Relaxed crystal structures

VCoPt2 (P4/mmm), relaxed in r2SCAN:
{"group": "P4/mmm", "cell": {"a": 3.82, "c": 3.778}, "sites": [["V", "1a", 0, 0, 0], ["Co", "1c", 0.5, 0.5, 0], ["Pt", "2e", 0, 0.5, 0.5]]}
